Relaxed structures from a DFT study of these cases:
- an O vacancy with added 2 H near the interface of amorphous HfO2 on amorphous InGaZn4O7
- an O vacancy near the interface of amorphous HfO2 on amorphous InGaZn4O7

They can include metastable forms and reference structures, such as a clean host or a free molecule. Learned potentials proposed many of the starting structures, and made any amorphous part.

A periodic cell (Ga11H2Hf40In11O156Zn44, charge +1, net moment 1 μB), relaxed in r2SCAN:
264
Lattice="11 0 0 0 11 0 0 0 26.5684" pbc="T T T"
O 4.352 8.567 0.131
O 10.881 7.118 0.6
O 2.894 6.46 0.66
In 1.521 2.532 0.807
O 9.676 9.513 0.909
O 6.713 8.969 0.967
Zn 0.117 10.811 1.081
Zn 7.294 7.12 1.177
O 6.135 5.555 1.308
O 1.83 9.966 1.434
Zn 5.864 1.787 1.46
O 1.291 4.466 1.471
Zn 2.825 8.361 1.474
O 5.142 10.973 1.548
In 7.947 10.512 1.63
O 10.867 1.605 1.984
Zn 4.394 6.018 1.977
Zn 3.289 0.046 2.159
Zn 10.139 7.962 2.23
O 7.788 1.465 2.291
O 2.633 1.867 2.442
O 5.399 3.256 2.581
O 8.903 4.152 2.636
Zn 5.499 9.155 2.604
Ga 9.298 2.385 2.736
Zn 6.928 4.376 2.685
O 8.396 7.276 2.807
O 4.195 7.8 2.866
Zn 1.454 5.176 3.224
O 3.437 5.413 3.597
O 0.11 6.527 3.645
O 7.032 9.976 3.61
Zn 0.976 1.854 3.69
In 3.731 3.222 3.738
O 10.254 9.19 3.923
O 3.997 10.572 4.001
In 9.05 5.72 4.117
Zn 5.783 0.282 4.392
O 1.711 3.525 4.424
O 9.957 1.898 4.475
Zn 8.205 8.724 4.503
O 7.104 4.897 4.6
Ga 3.583 7.036 4.612
O 2.182 8.381 4.554
Zn 10.144 10.969 4.705
Ga 0.406 7.969 4.772
O 5.025 2.08 5.032
O 1.279 0.321 5.077
Ga 2.738 10.045 5.171
Zn 6.382 3.377 5.453
O 8.291 7.21 5.683
O 5.053 7.396 5.669
Zn 1.06 4.691 5.9
O 10.068 4.975 5.858
Zn 9.575 3.076 6.076
Zn 6.545 6.171 6.064
O 8.892 10.408 6.085
O 2.395 6.119 6.188
O 6.007 10.862 6.388
Ga 1.2 1.358 6.636
O 0.119 7.962 6.586
O 7.785 2.431 6.711
Zn 5.378 8.992 6.701
Zn 4.689 1.329 6.775
Ga 7.691 0.519 6.93
O 0.46 2.997 6.913
O 5.412 4.54 6.859
O 3.283 9.5 6.891
In 9.501 6.577 7.324
Zn 10.187 9.587 7.333
O 2.868 1.144 7.413
Zn 3.75 5.327 7.356
Zn 2.014 7.715 7.514
O 0.137 0.288 7.714
O 7.703 5.521 7.984
O 6.379 8.346 8.295
In 6.671 3.657 8.376
O 5.268 2.062 8.495
Ga 2.683 10.479 8.489
Zn 0.637 3.909 8.683
O 3.536 6.933 8.719
O 9.406 8.427 8.739
O 7.727 0.299 8.751
O 2.617 4.157 8.788
O 10.765 5.638 8.754
O 1.519 9.087 8.906
Zn 3.333 2.379 9.167
Ga 0.265 0.949 9.438
Zn 4.662 8.39 9.364
Zn 5.778 0.585 9.614
In 6.777 6.495 9.57
O 4.229 10.278 9.619
O 10.682 2.623 9.801
In 7.719 9.39 9.786
O 2.06 0.798 9.853
O 5.38 4.949 10.048
In 3.301 5.539 10.268
In 10.913 8.956 10.252
O 7.43 3.129 10.408
O 10.15 10.928 10.436
Zn 8.332 1.359 10.46
Ga 10.329 5.96 10.486
O 6.124 8.115 10.796
O 8.468 6.162 10.881
O 4.085 2.127 11.004
O 6.923 0.051 11.115
O 0.537 7.188 11.144
Zn 5.611 3.342 11.269
In 3.388 0.061 11.538
O 8.965 8.926 11.502
Zn 8.459 4.302 11.606
Zn 10.783 2.653 11.74
O 10.477 4.591 11.731
O 3.776 7.08 11.883
O 2.425 4.653 12.035
O 1.687 9.88 12.069
Zn 2.05 7.996 12.204
Zn 9.525 10.619 12.32
O 9.152 1.585 12.378
Zn 2.769 2.742 12.398
Zn 8.349 7.428 12.522
Ga 5.252 8.098 12.456
O 4.766 9.867 12.729
O 1.043 2.027 13.023
Zn 6.531 10.82 12.977
O 5.168 3.95 13.12
Zn 0.681 5.378 13.078
Zn 3.803 5.514 13.134
O 6.535 7.078 13.345
O 3.667 1.172 13.463
O 8.212 4.144 13.542
O 1.518 7.027 13.825
Zn 1.185 10.67 13.8
O 6.67 1.625 13.894
Ga 8.381 2.332 13.917
Zn 6.497 5.115 13.872
O 9.514 6.728 13.913
O 10.243 9.918 13.986
O 7.262 9.578 14.297
Zn 10.841 8.037 14.375
Hf 4.891 2.283 14.604
H 2.895 4.313 14.598
O 10.961 4.374 14.66
H 3.807 5.836 14.657
Zn 4.146 10.239 14.692
O 2.834 3.366 14.816
O 4.586 8.199 14.851
Hf 0.717 2.488 15.011
O 2.347 9.555 15.03
O 9.641 1.878 15.247
Hf 9.257 5.274 15.308
O 1.067 0.621 15.528
O 7.203 5.896 15.524
Hf 2.706 7.485 15.508
Hf 6.563 7.861 15.454
Hf 8.83 10.185 15.503
O 4.801 0.742 15.96
O 5.062 3.718 16.087
O 8.103 3.812 16.246
O 0.698 7.923 16.175
O 8.525 8.305 16.18
O 7.679 0.571 16.472
O 2.65 5.848 16.703
O 1.476 2.983 16.849
O 10.31 9.944 16.811
Hf 1.389 10.101 16.908
O 5.526 6.722 17.039
O 6.049 9.31 16.956
Hf 3.188 4.095 17.074
O 9.727 5.974 17.122
Hf 8.716 2.191 17.288
Hf 6.491 4.812 17.349
O 2.991 8.591 17.318
Hf 5.919 0.29 17.634
Hf 10.204 7.901 17.563
Hf 4.771 8.231 18.091
O 1.878 0.572 18.157
O 10.145 3.486 18.186
O 7.136 2.863 18.325
O 10.079 0.989 18.352
O 4.692 4.412 18.492
Hf 0.772 2.143 18.604
O 0.564 9.099 18.699
O 7.606 5.803 18.778
O 4.776 10.107 18.899
O 7.451 0.319 19.017
O 8.818 8.607 18.99
O 2.205 3.87 19.145
O 5.052 1.61 19.219
Hf 9.471 5.097 19.231
O 0.162 6.52 19.246
Hf 9.254 10.588 19.639
O 5.578 7.519 19.839
Hf 4.129 3.316 20.126
Hf 7.127 2.028 20.347
Hf 7.619 7.682 20.345
O 8.546 3.605 20.437
Hf 1.545 5.479 20.391
Hf 1.13 8.81 20.523
Hf 4.317 0.064 20.564
O 0.494 1.991 20.603
O 2.619 7.348 20.649
O 2.392 10.334 20.698
O 8.876 1.103 20.914
O 10.766 4.61 20.917
O 8.87 6.364 21.023
O 3.24 1.734 21.13
O 5.834 3.466 21.134
O 10.799 10.317 21.06
O 8.245 9.517 21.3
O 3.339 4.79 21.367
O 6.085 0.567 21.466
Hf 9.867 2.724 21.683
Hf 4.608 7.374 21.691
O 4.684 9.449 21.824
Hf 1.515 0.786 21.926
O 10.937 7.855 22.059
O 6.645 7.965 22.205
O 1.275 5.763 22.485
O 5.641 5.864 22.588
Hf 10.02 5.91 22.647
O 7.764 2.538 22.722
Hf 6.538 10.024 22.709
O 1.49 2.982 22.884
Hf 9.886 9.836 22.914
Hf 6.432 4.073 23.038
O 1.412 9.633 23.035
O 10.743 1.045 23.057
O 10.143 3.916 23.34
Hf 2.729 4.388 23.31
O 3.523 7.408 23.395
O 8.134 5.457 23.526
Hf 1.478 7.599 23.525
O 4.532 3.41 23.643
O 8.235 10.836 23.587
O 2.492 0.808 23.744
O 8.856 8.164 23.759
Hf 7.028 7.096 24.143
O 5.672 0.586 24.251
O 6.04 8.914 24.519
Hf 0.339 2.433 24.579
O 10.875 6.689 24.569
Hf 7.669 1.451 24.684
O 2.363 5.697 24.849
O 10.678 9.704 24.84
Hf 4.047 1.782 24.878
O 7.083 3.527 25.039
Hf 1.788 10.38 25.029
Zn 9.008 4.105 25.056
O 9.429 2.051 25.242
O 5.526 6.06 25.221
O 2.05 8.375 25.33
O 2.313 2.975 25.387
Hf 3.851 7.127 25.484
Hf 9.781 8.11 25.721
O 10.891 4.097 25.819
O 3.606 10.988 25.847
O 8.095 7.053 25.945
O 0.82 0.908 26.042
Hf 5.512 10.142 26.136
O 7.227 0.357 26.34
Zn 5.821 4.364 26.33
O 4.973 2.586 26.432
Hf 1.02 5.66 26.447

A periodic cell (Ga11H2Hf40In11O156Zn44), relaxed in r2SCAN:
264
Lattice="11 0 0 0 11 0 0 0 26.5684" pbc="T T T"
O 4.365 8.593 0.131
O 10.933 7.118 0.568
O 2.913 6.468 0.659
In 1.532 2.514 0.796
O 6.748 8.954 0.937
O 9.706 9.499 0.904
Zn 0.141 10.799 1.042
Zn 7.336 7.101 1.135
O 6.167 5.54 1.322
Zn 5.902 1.783 1.429
O 1.29 4.46 1.434
Zn 2.842 8.359 1.466
O 1.844 9.959 1.467
O 5.177 10.967 1.534
In 7.972 10.501 1.601
O 10.884 1.59 1.992
Zn 4.421 6.025 1.964
Zn 3.322 0.044 2.129
Zn 10.161 7.942 2.197
O 7.819 1.445 2.292
O 2.654 1.861 2.434
O 5.434 3.223 2.597
Zn 5.529 9.135 2.551
Ga 9.319 2.366 2.749
O 8.917 4.132 2.67
Zn 6.944 4.365 2.697
O 8.423 7.258 2.793
O 4.22 7.795 2.874
Zn 1.476 5.166 3.182
O 3.456 5.403 3.583
O 0.13 6.506 3.647
O 7.046 9.96 3.594
Zn 1 1.837 3.678
In 3.752 3.209 3.727
O 10.266 9.175 3.923
O 3.993 10.586 3.991
In 9.057 5.718 4.123
Zn 5.784 0.237 4.399
O 1.727 3.516 4.408
O 9.974 1.883 4.493
Zn 8.221 8.72 4.494
O 7.109 4.891 4.619
Ga 3.599 7.021 4.619
O 2.194 8.368 4.55
Zn 10.159 10.95 4.717
Ga 0.417 7.955 4.768
O 5.037 2.067 5.039
O 1.284 0.312 5.073
Ga 2.745 10.037 5.155
Zn 6.388 3.366 5.465
O 8.297 7.209 5.681
O 5.054 7.386 5.695
Zn 1.064 4.695 5.876
O 10.066 4.971 5.863
Zn 9.582 3.071 6.088
Zn 6.544 6.163 6.083
O 8.903 10.39 6.092
O 2.404 6.105 6.173
O 6.007 10.838 6.393
Ga 1.207 1.369 6.623
O 0.124 7.953 6.581
O 7.788 2.422 6.715
Zn 4.705 1.32 6.782
Zn 5.326 8.96 6.809
Ga 7.694 0.501 6.925
O 0.487 3.016 6.908
O 5.385 4.515 6.863
O 3.28 9.497 6.875
In 9.493 6.591 7.334
O 2.875 1.141 7.381
Zn 3.744 5.343 7.407
Zn 10.22 9.59 7.37
Zn 2.022 7.713 7.527
O 0.1 0.342 7.691
O 7.66 5.551 7.972
In 6.618 3.687 8.41
O 6.301 8.353 8.396
O 5.26 2.051 8.514
Ga 2.692 10.486 8.468
O 7.718 0.287 8.737
Zn 0.676 3.925 8.692
O 10.742 5.621 8.738
O 3.518 6.926 8.704
O 2.638 4.179 8.836
O 9.413 8.429 8.754
O 1.466 9.137 8.85
Zn 3.342 2.399 9.192
Ga 0.261 0.985 9.422
Zn 5.785 0.552 9.612
In 6.769 6.524 9.593
Zn 4.593 8.347 9.647
O 4.22 10.282 9.591
O 2.063 0.831 9.808
O 10.697 2.659 9.804
In 7.735 9.391 9.825
O 5.385 4.954 10.04
In 3.318 5.599 10.349
In 10.952 9.004 10.317
Zn 8.33 1.393 10.425
O 7.415 3.158 10.394
O 10.121 10.972 10.396
Ga 10.33 5.96 10.474
O 8.48 6.157 10.861
O 6.277 8.097 10.912
O 4.076 2.139 11.04
O 6.964 0.076 11.101
O 0.547 7.177 11.107
Zn 5.612 3.367 11.329
In 3.351 0.06 11.515
O 3.779 7.397 11.523
O 9.026 8.944 11.513
Zn 8.438 4.323 11.64
O 10.466 4.604 11.745
Zn 10.771 2.67 11.768
O 2.406 4.71 12.017
O 1.605 9.903 11.955
Zn 2.072 8.037 12.173
O 9.099 1.656 12.342
Zn 9.504 10.691 12.291
Zn 2.736 2.738 12.367
Zn 8.337 7.441 12.498
Ga 5.213 8.089 12.548
O 4.803 9.908 12.537
O 1.038 1.914 12.967
Zn 6.462 10.877 12.955
Zn 0.615 5.486 13.082
O 5.224 3.897 13.165
O 6.572 7.059 13.373
O 3.672 1.036 13.516
O 8.148 4.177 13.56
Zn 3.552 5.061 13.572
Zn 1.137 10.889 13.715
O 1.559 7.085 13.78
O 6.581 1.625 13.914
Ga 8.287 2.339 13.911
O 9.579 6.725 13.871
O 10.303 9.972 13.904
Zn 6.397 5.165 13.985
H 4.076 6.285 14.314
O 7.282 9.62 14.258
O 2.923 3.357 14.381
Zn 10.896 8.102 14.358
O 10.891 4.295 14.643
O 4.649 8.402 14.604
Zn 4.082 10.35 14.582
Hf 4.798 2.289 14.698
O 2.255 9.646 14.894
Hf 1.135 2.736 15.001
O 9.381 1.55 15.198
Hf 9.221 5.296 15.275
Hf 2.835 7.608 15.43
Hf 6.622 7.977 15.419
Hf 8.879 10.308 15.405
O 1.077 0.854 15.558
O 7.103 5.953 15.706
H 2.279 5.778 15.949
O 4.821 0.699 16.04
O 8.147 3.73 16.147
O 4.974 3.818 16.096
O 0.76 7.918 16.149
O 8.559 8.348 16.086
O 7.623 0.386 16.599
O 4.527 6.596 16.666
O 10.337 9.974 16.705
O 1.839 3.324 16.825
Hf 1.386 10.22 16.83
O 9.76 5.992 17.06
O 5.937 8.961 17.061
Hf 8.781 2.064 17.179
O 2.961 8.804 17.164
Hf 3.309 4.764 17.298
Hf 6.594 4.548 17.361
Hf 10.25 7.939 17.493
Hf 5.866 0.012 17.664
O 10.219 3.489 18.028
O 1.917 0.677 18.091
Hf 4.398 7.907 18.196
O 10.119 1.006 18.322
O 7.215 2.779 18.26
Hf 0.894 2.282 18.507
O 4.898 4.368 18.561
O 2.933 6.301 18.631
O 0.565 9.201 18.638
O 7.616 5.739 18.653
O 8.84 8.613 18.933
O 4.673 9.895 18.948
O 7.406 0.204 19.075
Hf 9.527 5.104 19.142
O 5.096 1.507 19.216
O 2.296 3.837 19.205
O 0.136 6.622 19.199
Hf 9.283 10.589 19.579
O 5.598 7.395 19.834
Hf 4.171 3.254 20.114
Hf 1.721 5.638 20.216
Hf 7.158 1.965 20.313
O 8.595 3.589 20.335
Hf 7.635 7.702 20.291
O 0.568 2.013 20.504
Hf 1.09 8.875 20.483
Hf 4.349 10.994 20.56
O 2.388 10.379 20.66
O 10.842 4.644 20.785
O 8.92 1.104 20.861
O 8.871 6.352 20.935
O 2.587 7.535 20.925
O 10.8 10.354 21.036
O 5.883 3.417 21.117
O 3.321 1.712 21.16
O 3.476 4.894 21.304
O 8.286 9.5 21.281
O 6.119 0.541 21.482
Hf 9.934 2.743 21.572
Hf 4.672 7.339 21.705
O 4.718 9.42 21.848
Hf 1.556 0.828 21.881
O 10.913 7.89 22.022
O 6.689 7.948 22.179
O 1.323 5.785 22.404
Hf 10.117 5.892 22.504
O 7.836 2.537 22.689
O 5.722 5.857 22.663
Hf 6.591 10.003 22.701
O 1.601 3.015 22.862
Hf 9.918 9.847 22.892
O 10.789 1.099 22.997
Hf 6.485 4.042 22.998
O 1.403 9.67 22.993
O 10.228 3.911 23.237
Hf 2.807 4.462 23.21
O 3.609 7.357 23.419
Hf 1.561 7.625 23.401
O 8.234 5.467 23.484
O 4.571 3.417 23.62
O 8.273 10.865 23.554
O 2.506 0.823 23.73
O 8.848 8.232 23.776
Hf 7.08 7.073 24.127
O 5.699 0.589 24.263
Hf 0.391 2.46 24.527
O 10.951 6.731 24.49
O 6.078 8.902 24.512
Hf 7.715 1.466 24.656
O 2.43 5.663 24.831
O 10.699 9.742 24.831
Hf 4.06 1.805 24.863
Zn 9.054 4.148 24.941
O 7.114 3.538 24.995
Hf 1.801 10.39 24.99
O 9.473 2.084 25.194
O 2.098 8.387 25.247
O 5.58 6.1 25.275
O 2.332 2.941 25.426
Hf 3.882 7.133 25.484
O 10.913 4.131 25.741
Hf 9.84 8.099 25.661
O 3.624 0.004 25.833
O 8.17 7.01 25.928
O 0.826 0.902 26.03
Hf 5.536 10.156 26.096
O 7.261 0.369 26.327
Zn 5.858 4.377 26.299
O 5.012 2.603 26.42
Hf 1.056 5.657 26.388

A periodic cell (Ga11H2Hf40In11O156Zn44, charge +4), relaxed in r2SCAN:
264
Lattice="11 0 0 0 11 0 0 0 26.5684" pbc="T T T"
O 4.352 8.609 0.155
O 10.906 7.152 0.578
O 2.91 6.497 0.658
In 1.563 2.529 0.8
O 9.707 9.544 0.884
O 6.736 9.001 0.954
Zn 0.177 10.816 1.058
Zn 7.322 7.149 1.159
O 6.166 5.58 1.29
Zn 5.898 1.814 1.451
O 1.326 4.469 1.457
Zn 2.832 8.378 1.496
O 5.161 0.005 1.562
O 1.832 9.969 1.585
In 7.979 10.536 1.61
O 10.911 1.613 1.969
Zn 4.423 6.04 1.959
Zn 3.317 0.054 2.202
Zn 10.185 7.99 2.208
O 7.825 1.476 2.296
O 2.676 1.884 2.44
O 5.445 3.279 2.581
O 8.949 4.16 2.614
Zn 5.53 9.171 2.595
Ga 9.345 2.393 2.713
Zn 6.977 4.399 2.651
O 8.442 7.284 2.789
O 4.237 7.811 2.874
Zn 1.499 5.176 3.21
O 3.475 5.426 3.597
O 0.158 6.527 3.639
O 7.079 9.979 3.602
Zn 1.019 1.857 3.681
In 3.773 3.236 3.723
O 10.288 9.185 3.925
O 4.055 10.567 4.031
In 9.111 5.714 4.089
Zn 5.842 0.29 4.379
O 1.76 3.525 4.426
Zn 8.238 8.679 4.431
O 10.005 1.901 4.457
O 7.163 4.895 4.58
Ga 3.642 7.047 4.599
O 2.229 8.367 4.596
Zn 10.181 10.971 4.673
Ga 0.446 7.968 4.765
O 5.071 2.081 5.02
O 1.331 0.322 5.08
Ga 2.781 10.041 5.178
Zn 6.419 3.382 5.407
O 8.338 7.205 5.667
O 5.095 7.397 5.685
O 10.122 4.965 5.844
Zn 1.111 4.678 5.897
Zn 9.625 3.071 6.049
Zn 6.59 6.168 6.016
O 8.97 10.464 6.105
O 2.438 6.095 6.23
O 6.069 10.872 6.394
Ga 1.253 1.345 6.639
O 0.158 7.949 6.584
O 7.83 2.444 6.707
Zn 5.448 9.011 6.66
Zn 4.724 1.326 6.752
O 5.463 4.54 6.843
Ga 7.746 0.539 6.933
O 0.497 2.973 6.918
O 3.34 9.506 6.905
In 9.556 6.554 7.293
Zn 10.224 9.575 7.303
O 2.921 1.154 7.433
Zn 3.8 5.3 7.378
Zn 2.066 7.68 7.503
O 0.29 0.205 7.746
O 7.768 5.496 7.967
In 6.727 3.641 8.334
O 6.433 8.353 8.292
O 5.321 2.059 8.477
Ga 2.707 10.46 8.483
Zn 0.685 3.897 8.681
O 9.435 8.407 8.719
O 7.788 0.308 8.76
O 2.662 4.147 8.829
O 10.778 5.612 8.766
O 3.597 6.892 8.756
O 1.625 9.008 8.941
Zn 3.383 2.362 9.154
Zn 4.694 8.376 9.293
Ga 0.338 0.913 9.454
In 6.816 6.475 9.506
Zn 5.822 0.578 9.572
O 4.292 10.249 9.62
O 10.75 2.584 9.789
In 7.765 9.383 9.76
O 2.133 0.754 9.881
O 5.428 4.944 10.003
In 10.959 8.896 10.192
In 3.368 5.517 10.318
O 7.468 3.122 10.381
O 10.238 10.856 10.43
Zn 8.325 1.344 10.469
Ga 10.322 5.921 10.49
O 6.148 8.039 10.778
O 8.455 6.136 10.889
O 4.149 2.123 10.997
O 6.91 10.996 11.094
Zn 5.656 3.364 11.218
O 0.507 7.163 11.172
O 8.955 8.907 11.498
In 3.486 10.981 11.51
Zn 8.445 4.279 11.632
Zn 10.808 2.618 11.721
O 10.46 4.55 11.734
O 2.409 4.612 12.02
O 3.774 6.946 12.038
O 1.827 9.794 12.086
Zn 2.057 7.899 12.222
O 9.186 1.558 12.337
Zn 2.774 2.694 12.295
Zn 9.585 10.591 12.278
Ga 5.261 7.998 12.371
Zn 8.29 7.407 12.474
O 4.851 9.709 12.917
O 1.099 1.954 12.962
Zn 6.603 10.746 12.966
O 5.249 4.018 13.055
Zn 0.719 5.262 13.051
Zn 3.709 5.291 13.332
O 3.741 1.049 13.377
O 6.447 7.158 13.522
O 8.232 4.116 13.568
O 6.723 1.581 13.811
O 1.389 6.962 13.832
Zn 1.315 10.608 13.76
Ga 8.434 2.296 13.898
O 9.374 6.735 13.943
O 10.391 9.945 13.929
Zn 6.531 5.115 14.013
Zn 10.717 8.04 14.229
O 7.516 9.631 14.291
Hf 4.946 2.326 14.444
O 2.956 3.291 14.649
O 0.012 4.258 14.663
Zn 4.104 10.522 14.678
Hf 1.028 2.49 14.953
O 2.628 9.387 15.028
O 3.7 5.941 15.149
O 9.655 1.652 15.224
Hf 9.334 5.25 15.325
O 1.277 0.566 15.459
Hf 6.949 8.009 15.472
Hf 9.058 10.436 15.473
O 7.318 5.947 15.628
Hf 2.353 7.446 15.616
O 5.29 3.808 15.806
O 4.827 0.907 15.941
H 4.803 6.441 16.08
O 0.528 8.022 16.104
O 8.206 3.775 16.19
O 8.677 8.461 16.23
O 7.707 0.572 16.499
Hf 3.305 4.285 16.53
O 5.931 9.327 16.717
O 1.737 3.046 16.822
O 5.392 6.784 16.825
O 10.396 10.095 16.883
O 2.07 5.872 17.026
Hf 1.453 10.184 17
O 9.771 6.063 17.094
Hf 8.794 2.179 17.271
Hf 6.569 4.663 17.3
O 2.953 8.528 17.375
Hf 5.943 0.483 17.62
H 1.306 5.859 17.631
Hf 10.213 7.976 17.667
O 10.243 3.576 18.05
Hf 4.774 8.357 18.069
O 1.872 0.669 18.164
O 7.067 2.775 18.164
O 4.573 4.355 18.18
O 10.096 1.101 18.42
Hf 0.831 2.325 18.617
O 7.588 5.722 18.641
O 0.639 9.116 18.726
O 4.784 10.214 18.788
O 7.424 0.345 19.042
O 8.798 8.684 18.99
O 5.059 1.683 19.189
Hf 9.465 5.132 19.189
O 0.183 6.518 19.151
O 2.071 3.928 19.333
Hf 9.252 10.676 19.663
O 5.609 7.585 19.758
Hf 4.066 3.425 20.003
O 8.582 3.558 20.24
Hf 7.09 2.068 20.36
Hf 7.611 7.812 20.41
Hf 4.311 0.158 20.517
Hf 1.521 5.548 20.454
O 0.445 2.068 20.586
Hf 1.17 8.918 20.606
O 2.618 7.426 20.652
O 2.394 10.473 20.664
O 10.694 4.702 20.926
O 8.823 6.407 20.95
O 8.838 1.125 20.958
O 3.246 1.852 21.042
O 5.809 3.578 21.016
O 10.78 10.38 21.062
O 3.383 4.904 21.34
O 8.233 9.584 21.313
O 6.032 0.662 21.487
Hf 9.819 2.78 21.673
Hf 4.579 7.414 21.664
O 4.677 9.508 21.733
Hf 1.522 0.921 21.898
O 10.948 7.851 22.009
O 6.608 8.046 22.215
O 1.276 5.775 22.509
O 5.641 5.929 22.549
O 7.749 2.647 22.602
Hf 9.992 5.968 22.626
Hf 6.467 10.107 22.746
O 1.519 3.023 22.877
O 1.453 9.627 22.949
Hf 9.841 9.927 22.911
O 10.759 1.104 23.049
Hf 6.403 4.141 22.972
O 10.133 3.964 23.325
Hf 2.761 4.441 23.292
O 3.533 7.438 23.372
O 8.12 5.528 23.471
Hf 1.476 7.621 23.52
O 4.545 3.439 23.611
O 8.201 10.921 23.573
O 2.566 0.828 23.665
O 8.846 8.236 23.742
Hf 7.022 7.152 24.142
O 5.665 0.61 24.238
O 10.868 6.73 24.547
O 6 8.958 24.525
Hf 0.328 2.496 24.579
Hf 7.638 1.513 24.711
O 2.379 5.736 24.846
O 10.706 9.738 24.786
Hf 4.048 1.826 24.873
Hf 1.805 10.428 24.934
O 7.092 3.589 24.97
Zn 9.005 4.167 25.032
O 9.417 2.092 25.214
O 5.528 6.106 25.202
O 2.074 8.439 25.3
O 2.324 3.001 25.379
Hf 3.857 7.182 25.482
Hf 9.799 8.151 25.7
O 3.59 0.034 25.841
O 10.88 4.143 25.806
O 8.113 7.088 25.922
O 0.841 0.928 26.001
Hf 5.496 10.182 26.158
O 7.224 0.41 26.339
Zn 5.845 4.41 26.297
O 5.034 2.612 26.403
Hf 1.037 5.677 26.449
